Relaxed structures: YInO3/YLuO3 on BaSn0.5Ti0.5O3(001)

Each layer is strained to the substrate's lattice, and an alloy is one ordered cell. In a superlattice, the layers' middles were held while the interfaces relaxed.

A superlattice of the two layers (In11Lu13O72Y24), relaxed in r2SCAN:
120
Lattice="5.745 0 0 0 5.745 0 0 0 48.5263" pbc="T T T"
O 4.854 3.811 0.395
O 4 1.038 0.668
O 0.771 0.385 2.001
Y 5.743 2.551 1.987
O 2.108 3.264 1.977
Y 2.886 5.435 2.046
O 4.608 3.961 3.328
O 3.788 0.978 3.597
In 2.849 2.878 3.985
In 5.692 5.741 3.978
O 0.97 1.847 4.463
O 1.734 4.656 4.548
Y 2.81 0.324 5.932
O 3.662 2.486 5.965
Y 0.076 3.206 5.984
O 4.925 5.326 5.97
O 1.067 1.805 7.398
O 1.805 4.677 7.398
In 0 0 7.95
In 2.873 2.873 7.95
O 3.94 1.068 8.501
O 4.678 3.94 8.501
O 0.807 0.405 9.937
Y 5.674 2.545 9.937
O 2.065 3.278 9.937
Y 2.943 5.418 9.937
O 3.94 1.068 11.373
O 4.678 3.94 11.373
In 0 0 11.924
In 2.873 2.873 11.924
O 1.067 1.805 12.475
O 1.805 4.677 12.475
Y 2.802 0.327 13.912
O 3.68 2.467 13.912
Y 0.071 3.2 13.912
O 4.938 5.34 13.912
O 1.774 4.663 15.331
O 1.029 1.823 15.373
In 2.863 2.87 15.9
In 5.726 5.741 15.898
O 3.91 1.055 16.428
O 4.631 3.97 16.514
O 0.814 0.4 17.872
Y 5.682 2.526 17.861
O 2.09 3.24 17.893
Y 2.929 5.408 17.912
O 4.03 1.063 19.293
O 4.835 3.834 19.438
In 2.921 2.845 19.875
In 0.067 5.722 19.873
O 1.983 4.744 20.237
O 1.177 1.738 20.527
Y 2.884 0.288 21.795
Y 0.022 3.167 21.823
O 3.652 2.463 21.897
O 4.993 5.339 21.856
O 1.777 4.717 23.175
O 0.858 1.981 23.475
Lu 0.023 0.021 23.93
Lu 2.788 2.901 23.936
O 3.902 1.099 24.465
O 4.546 4.05 24.557
Y 5.623 2.595 25.885
O 0.858 0.447 25.951
O 2.004 3.348 25.968
Y 3.018 5.464 25.957
O 4.027 1.148 27.317
O 4.662 3.992 27.359
Lu 0.028 0.018 27.999
Lu 2.885 2.89 28.004
O 1.81 4.678 28.642
O 1.136 1.78 28.676
Y 2.779 0.307 30.076
O 3.721 2.447 30.06
Y 0.103 3.173 30.06
O 4.919 5.322 30.056
O 1.078 1.797 31.495
O 1.794 4.67 31.495
Lu 0 0 32.117
Lu 2.873 2.873 32.117
O 3.951 1.075 32.739
O 4.667 3.948 32.739
O 0.833 0.432 34.168
Y 5.656 2.578 34.168
O 2.04 3.305 34.168
Y 2.962 5.45 34.168
O 3.951 1.075 35.597
O 4.667 3.948 35.597
Lu 0 0 36.219
Lu 2.873 2.873 36.219
O 1.078 1.797 36.841
O 1.794 4.67 36.841
Y 2.783 0.295 38.27
O 3.705 2.44 38.27
Y 0.089 3.167 38.27
O 4.912 5.313 38.27
O 1.078 1.792 39.693
O 1.801 4.674 39.708
Lu 2.859 2.868 40.324
Lu 0.007 5.744 40.327
O 4.65 3.956 40.937
O 3.967 1.09 40.952
O 0.837 0.434 42.387
Y 5.612 2.573 42.371
O 2.004 3.302 42.377
Y 2.977 5.438 42.36
O 3.949 1.086 43.784
O 4.594 3.982 43.76
Lu 2.839 2.857 44.425
Lu 5.727 5.736 44.433
O 1.084 1.752 45.122
O 1.727 4.611 45.119
Y 2.734 0.284 46.483
O 3.715 2.408 46.456
O 4.888 5.309 46.48
Y 0.091 3.166 46.573
O 1.143 1.723 47.948
O 1.833 4.662 47.977
Lu 2.946 2.846 48.48
In 5.734 5.722 48.488
